Relaxed structures from a DFT study of the reaction N-H* + MgCp2 → N-Mg(C5H5)* + CpH (first ligand exchange) on β-Si3N4(0001) with 6.0 NH2 and 6.0 NH per nm²

They can include metastable forms and reference structures, such as a clean host or a free molecule. Learned potentials proposed many of the starting structures, and made any amorphous part.

A slab (C5H49MgN69Si45), relaxed in r2SCAN+rVV10 with the first 60 atoms held:
169
Lattice="13.1581 0 0 -6.5791 11.3953 0 0 0 27.5" pbc="T T F"
H 10.907 0.976 6
H 6.859 1.361 6
H 1.971 1.461 6
H 4.328 4.775 6
H 0.28 5.159 6
H 8.55 5.26 6
H -2.251 8.573 6
H 6.859 8.958 6
H 1.971 9.058 6
H 4.546 1.866 6.36
H -0.657 2.727 6.36
H 9.269 3.005 6.359
H -2.033 5.664 6.36
H 5.922 6.525 6.36
H 2.689 6.803 6.359
H 4.546 9.463 6.36
H -0.657 10.323 6.36
H -3.89 10.602 6.359
N 8.772 0 7.197
Si 10.487 0.212 7.197
Si 7.731 1.379 7.197
Si 1.52 2.207 7.197
N -0.203 2.392 7.197
N 4.609 2.426 7.197
N 8.752 2.779 7.197
N 2.193 3.798 7.197
Si 3.908 4.011 7.197
Si 1.152 5.177 7.197
Si 8.099 6.006 7.197
N -1.97 6.225 7.197
N 6.376 6.191 7.197
N 2.173 6.577 7.197
N -4.386 7.597 7.197
Si -2.672 7.809 7.197
Si 7.731 8.975 7.197
Si 1.52 9.804 7.197
N -0.203 9.989 7.197
N 4.609 10.023 7.197
N -4.406 10.375 7.197
N 4.386 0 8.649
N 10.985 1.02 8.649
N 1.97 1.372 8.649
N 6.783 1.406 8.649
Si 5.059 1.591 8.649
Si -1.152 2.42 8.649
Si 9.251 3.586 8.649
N -2.193 3.799 8.649
N 4.406 4.818 8.649
N 0.203 5.205 8.649
N 8.549 5.171 8.649
Si -1.52 5.389 8.649
Si 5.427 6.218 8.649
Si 2.672 7.384 8.649
N 4.386 7.597 8.649
N -2.173 8.617 8.649
N 1.97 8.969 8.649
N 6.782 9.003 8.649
Si 5.059 9.188 8.649
Si -1.152 10.017 8.649
Si -3.908 11.183 8.649
N 8.768 -0.001 10.128
Si 10.491 0.205 10.102
Si 7.738 1.391 10.102
Si 1.505 2.205 10.102
N -0.216 2.398 10.092
N 4.616 2.409 10.097
N 8.754 2.797 10.094
N 2.193 3.796 10.131
Si 3.913 3.996 10.1
Si 1.158 5.185 10.101
Si 8.089 6.008 10.102
N -1.96 6.216 10.093
N 6.36 6.192 10.1
N 2.188 6.585 10.094
N -4.384 7.598 10.129
Si -2.664 7.8 10.103
Si 7.735 8.984 10.097
Si 1.507 9.806 10.094
N -0.219 9.984 10.099
N 4.609 10.01 10.088
N -4.397 10.387 10.097
N 10.959 1.04 11.537
Si -1.17 2.414 11.549
N 1.963 8.965 11.541
N 6.784 8.995 11.539
N 1.957 1.372 11.557
N 6.795 1.416 11.558
Si 5.076 1.579 11.558
Si 9.249 3.601 11.556
N -2.192 3.809 11.649
N 4.402 4.804 11.553
N 0.212 5.224 11.554
N 8.542 5.179 11.554
Si -1.508 5.393 11.557
Si 5.416 6.207 11.56
Si 2.674 7.392 11.552
N -2.169 8.599 11.563
Si 5.059 9.231 11.584
Si -1.149 9.996 11.571
Si -3.913 11.191 11.563
N 4.39 7.601 11.702
N -2.189 11.383 11.669
N -0.159 2.414 12.929
N 4.565 2.448 12.938
N 8.748 2.741 12.945
N 6.432 6.176 12.937
N -2.019 6.258 12.943
N 2.173 6.514 12.94
N 4.574 10.07 12.939
N -4.431 10.316 12.947
Si 10.514 0.209 13.007
Si 7.731 1.37 13.019
Si 1.533 2.204 13.017
Si 3.892 4.013 13.008
Si 1.132 5.152 13.017
Si 8.129 5.991 13.025
Si -2.692 7.826 13.024
Si 7.707 8.943 12.989
Si 1.587 9.828 12.986
N -0.122 9.994 12.954
N 8.787 0.016 13.178
N 2.187 3.797 13.175
N 8.758 7.592 13.182
H 4.145 1.819 13.621
H 9.522 2.665 13.608
H -0.512 3.068 13.626
H -2.425 5.622 13.628
H 2.955 6.393 13.584
H -3.666 10.247 13.62
H -0.449 10.696 13.62
H 6.013 6.62 13.745
N 10.911 1.145 14.419
N 6.725 1.281 14.424
N 2.107 1.388 14.426
N 4.327 4.913 14.421
N 0.141 5.09 14.427
N 8.681 5.184 14.444
H 1.782 7.992 14.412
N -2.271 8.742 14.425
N 2.175 8.932 14.402
N 6.666 8.984 14.418
Mg 4.448 8.851 14.515
H 1.836 0.427 14.571
H 11.887 1.336 14.595
H 6.048 2.018 14.559
H 8.401 4.225 14.584
H 5.308 4.997 14.642
H -0.532 5.828 14.573
H -1.298 8.966 14.57
H 6.564 9.957 14.702
H 7.07 8.501 15.22
H 1.877 9.408 15.25
H 10.445 0.842 15.264
H 7.226 1.087 15.28
H 2.066 1.921 15.282
H 3.805 4.661 15.25
H 0.617 4.842 15.282
H 8.62 5.724 15.296
H -2.722 8.454 15.282
H 3.39 7.084 16.211
C 4.28 7.633 16.495
H 5.812 6.029 16.669
C 5.533 7.065 16.813
C 4.33 9.015 16.883
H 3.485 9.692 16.939
C 6.34 8.061 17.386
C 5.606 9.259 17.424
H 7.356 7.931 17.735
H 5.952 10.206 17.816

A slab (C5H49MgN69Si45), relaxed in r2SCAN+rVV10 with the first 60 atoms held:
169
Lattice="13.1581 0 0 -6.5791 11.3953 0 0 0 27.5" pbc="T T F"
H 10.907 0.976 6
H 6.859 1.361 6
H 1.971 1.461 6
H 4.328 4.775 6
H 0.28 5.159 6
H 8.55 5.26 6
H -2.251 8.573 6
H 6.859 8.958 6
H 1.971 9.058 6
H 4.546 1.866 6.36
H -0.657 2.727 6.36
H 9.268 3.005 6.359
H -2.033 5.664 6.36
H 5.922 6.525 6.36
H 2.69 6.803 6.359
H 4.546 9.463 6.36
H -0.657 10.323 6.36
H -3.89 10.602 6.359
N 8.772 0 7.197
Si 10.487 0.212 7.197
Si 7.731 1.378 7.197
Si 1.52 2.207 7.197
N -0.203 2.392 7.197
N 4.609 2.426 7.197
N 8.752 2.779 7.197
N 2.193 3.798 7.197
Si 3.908 4.011 7.197
Si 1.152 5.177 7.197
Si 8.099 6.006 7.197
N -1.97 6.225 7.197
N 6.376 6.19 7.197
N 2.173 6.577 7.197
N -4.386 7.597 7.197
Si -2.672 7.809 7.197
Si 7.731 8.975 7.197
Si 1.52 9.804 7.197
N -0.203 9.989 7.197
N 4.609 10.023 7.197
N -4.406 10.375 7.197
N 4.386 0 8.649
N 10.985 1.02 8.649
N 1.97 1.372 8.649
N 6.782 1.406 8.649
Si 5.059 1.591 8.649
Si -1.152 2.42 8.649
Si 9.251 3.586 8.649
N -2.193 3.798 8.649
N 4.406 4.818 8.649
N 0.203 5.205 8.649
N 8.549 5.171 8.649
Si -1.52 5.39 8.649
Si 5.427 6.218 8.649
Si 2.672 7.384 8.649
N 4.386 7.597 8.649
N -2.173 8.617 8.649
N 1.97 8.969 8.649
N 6.782 9.003 8.649
Si 5.059 9.188 8.649
Si -1.152 10.017 8.649
Si -3.908 11.183 8.649
N 8.767 0 10.128
Si 10.491 0.205 10.103
Si 7.738 1.391 10.102
Si 1.505 2.205 10.103
N -0.217 2.398 10.093
N 4.616 2.409 10.098
N 8.753 2.797 10.095
N 2.193 3.796 10.132
Si 3.913 3.996 10.1
Si 1.158 5.185 10.101
Si 8.089 6.008 10.103
N -1.961 6.216 10.094
N 6.36 6.191 10.101
N 2.188 6.585 10.094
N -4.384 7.598 10.13
Si -2.664 7.8 10.103
Si 7.734 8.985 10.098
Si 1.507 9.806 10.095
N -0.22 9.984 10.1
N 4.61 10.011 10.088
N -4.398 10.387 10.097
N 10.959 1.041 11.538
Si -1.17 2.414 11.55
N 1.963 8.965 11.541
N 6.784 8.994 11.54
N 1.957 1.372 11.557
N 6.795 1.416 11.558
Si 5.076 1.579 11.559
Si 9.249 3.601 11.556
N 4.402 4.805 11.554
N 0.212 5.224 11.554
N 8.542 5.18 11.554
Si -1.508 5.393 11.558
Si 5.416 6.207 11.56
Si 2.674 7.392 11.552
N -2.17 8.6 11.564
Si 5.058 9.231 11.584
Si -1.15 9.996 11.572
Si -3.913 11.191 11.564
N -2.192 3.809 11.65
N 4.389 7.602 11.702
N -2.189 11.383 11.671
N -0.159 2.414 12.929
N 4.566 2.449 12.938
N 8.747 2.742 12.946
N 6.432 6.175 12.938
N -2.018 6.259 12.943
N 2.173 6.515 12.94
N 4.574 10.071 12.939
N -4.432 10.316 12.948
Si 10.514 0.209 13.007
Si 7.73 1.371 13.02
Si 1.533 2.205 13.018
Si 3.892 4.013 13.009
Si 1.132 5.153 13.017
Si 8.128 5.991 13.026
Si -2.692 7.827 13.025
Si 7.707 8.942 12.989
Si 1.587 9.828 12.986
N -0.122 9.994 12.954
N 8.787 0.017 13.179
N 2.188 3.797 13.176
N 8.758 7.592 13.182
H 4.145 1.819 13.621
H 9.52 2.668 13.61
H -0.512 3.067 13.627
H -2.422 5.622 13.63
H 2.953 6.397 13.586
H -3.668 10.247 13.621
H -0.449 10.695 13.621
H 6.009 6.612 13.747
N 10.912 1.144 14.42
N 6.726 1.282 14.426
N 2.107 1.389 14.427
N 4.326 4.913 14.423
N 0.142 5.089 14.428
N 8.68 5.185 14.445
H 1.783 7.994 14.414
N -2.272 8.742 14.426
N 2.176 8.933 14.401
N 6.665 8.981 14.42
Mg 4.45 8.859 14.518
H 1.836 0.428 14.573
H 11.887 1.333 14.597
H 6.048 2.019 14.559
H 8.397 4.226 14.586
H -0.528 5.828 14.579
H -1.3 8.966 14.575
H 5.306 4.991 14.651
H 6.571 9.951 14.714
H 3.799 4.663 15.249
H 7.066 8.489 15.218
H 1.882 9.411 15.249
H 10.445 0.842 15.264
H 7.227 1.088 15.282
H 2.073 1.923 15.283
H 0.618 4.834 15.281
H 8.618 5.726 15.296
H -2.727 8.456 15.282
H 3.386 7.085 16.222
C 4.273 7.641 16.505
H 5.813 6.046 16.691
C 5.528 7.081 16.828
C 4.315 9.026 16.88
H 3.468 9.7 16.932
C 6.33 8.087 17.392
C 5.591 9.281 17.419
H 7.348 7.966 17.74
H 5.935 10.235 17.797

A slab (C5H49MgN69Si45), relaxed in r2SCAN+rVV10 with the first 60 atoms held:
169
Lattice="13.1581 0 0 -6.5791 11.3953 0 0 0 27.5" pbc="T T F"
H 10.907 0.976 6
H 6.859 1.361 6
H 1.971 1.461 6
H 4.328 4.775 6
H 0.28 5.159 6
H 8.55 5.26 6
H -2.251 8.573 6
H 6.859 8.958 6
H 1.971 9.058 6
H 4.546 1.866 6.36
H -0.657 2.727 6.36
H 9.269 3.005 6.359
H -2.033 5.664 6.36
H 5.922 6.525 6.36
H 2.689 6.803 6.359
H 4.546 9.463 6.36
H -0.657 10.323 6.36
H -3.89 10.602 6.359
N 8.772 0 7.197
Si 10.487 0.212 7.197
Si 7.731 1.379 7.197
Si 1.52 2.207 7.197
N -0.203 2.392 7.197
N 4.609 2.426 7.197
N 8.752 2.779 7.197
N 2.193 3.798 7.197
Si 3.908 4.011 7.197
Si 1.152 5.177 7.197
Si 8.099 6.006 7.197
N -1.97 6.225 7.197
N 6.376 6.191 7.197
N 2.173 6.577 7.197
N -4.386 7.597 7.197
Si -2.672 7.809 7.197
Si 7.731 8.975 7.197
Si 1.52 9.804 7.197
N -0.203 9.989 7.197
N 4.609 10.023 7.197
N -4.406 10.375 7.197
N 4.386 0 8.649
N 10.985 1.02 8.649
N 1.97 1.372 8.649
N 6.783 1.406 8.649
Si 5.059 1.591 8.649
Si -1.152 2.42 8.649
Si 9.251 3.586 8.649
N -2.193 3.799 8.649
N 4.406 4.818 8.649
N 0.203 5.205 8.649
N 8.549 5.171 8.649
Si -1.52 5.389 8.649
Si 5.427 6.218 8.649
Si 2.672 7.384 8.649
N 4.386 7.597 8.649
N -2.173 8.617 8.649
N 1.97 8.969 8.649
N 6.782 9.003 8.649
Si 5.059 9.188 8.649
Si -1.152 10.017 8.649
Si -3.908 11.183 8.649
N 8.771 0 10.13
Si 10.487 0.198 10.09
Si 7.735 1.387 10.1
Si 1.507 2.206 10.104
N -0.22 2.391 10.098
N 4.613 2.41 10.093
N 8.761 2.79 10.097
N 2.192 3.796 10.129
Si 3.911 3.997 10.101
Si 1.161 5.189 10.102
Si 8.085 6.01 10.1
N -1.962 6.213 10.094
N 6.359 6.187 10.096
N 2.178 6.593 10.097
N -4.386 7.598 10.128
Si -2.665 7.799 10.103
Si 7.74 8.988 10.1
Si 1.504 9.801 10.111
N -0.221 9.987 10.098
N 4.621 10.013 10.089
N -4.398 10.389 10.096
N 10.978 1.016 11.541
N 6.788 1.413 11.548
Si 9.251 3.609 11.547
Si 5.077 9.173 11.542
N 1.943 1.371 11.561
Si 5.068 1.583 11.554
Si -1.162 2.414 11.558
N -2.19 3.804 11.648
N 4.402 4.799 11.556
N 0.215 5.209 11.555
N 8.541 5.184 11.555
Si -1.5 5.389 11.553
Si 5.407 6.202 11.555
Si 2.656 7.409 11.564
N 4.382 7.593 11.646
N -2.171 8.597 11.559
N 1.957 8.985 11.563
N 6.796 9.01 11.554
Si -1.154 9.998 11.568
Si -3.912 11.195 11.561
N -2.192 11.388 11.657
N 4.542 2.453 12.928
N 8.738 2.734 12.921
N 6.416 6.205 12.936
N -2.012 6.252 12.937
N 2.15 6.534 12.94
N 4.565 10.047 12.914
N -4.409 10.315 12.941
Si 10.454 0.205 12.96
Si 7.701 1.378 13.017
Si 1.522 2.2 13.027
N -0.182 2.387 12.959
Si 3.878 4.027 13.018
Si 1.136 5.166 13.025
Si 8.11 6.01 13.015
Si -2.678 7.823 13.025
Si 7.72 8.952 13.02
N -0.152 9.982 12.954
Si 1.547 9.763 13.083
N 8.753 0.021 13.182
N 2.173 3.793 13.181
N -4.383 7.592 13.186
H 4.123 1.818 13.607
H -0.513 3.062 13.648
H -2.351 5.612 13.649
H 6.078 6.881 13.621
H 4.07 9.418 13.559
H -3.651 10.27 13.622
H 2.855 6.564 13.672
H -0.51 10.627 13.657
H 9.17 3.087 13.764
N 2.096 1.373 14.43
N 6.706 1.36 14.414
N 4.319 4.916 14.43
N 0.134 5.088 14.437
N -2.245 8.712 14.44
N 6.711 8.865 14.417
H 5.993 2.069 14.504
N 8.613 5.162 14.455
N 2.21 9.185 14.52
H 5.991 9.562 14.533
H 1.805 0.417 14.572
N 10.899 0.74 14.579
H 5.293 5.139 14.569
H -0.459 5.888 14.607
H -1.266 8.897 14.606
H 11.901 0.735 14.743
H 8.018 4.392 14.734
H 1.983 8.253 14.833
H 10.57 1.658 14.858
H 8.724 5.788 15.242
H 7.112 1.102 15.301
H 2.061 1.907 15.287
H 3.882 4.606 15.286
H 0.654 4.854 15.273
H -2.716 8.424 15.286
H 7.179 8.655 15.287
Mg 2.772 10.784 15.593
H 8.535 2.018 17.07
H 0.189 11.373 17.215
C 8.767 0.985 17.294
C 1.256 11.31 17.381
C 10.041 0.477 17.634
H 10.96 1.044 17.673
C 1.96 10.15 17.765
H 1.534 9.167 17.895
C 3.326 10.492 17.909
H 4.12 9.822 18.209
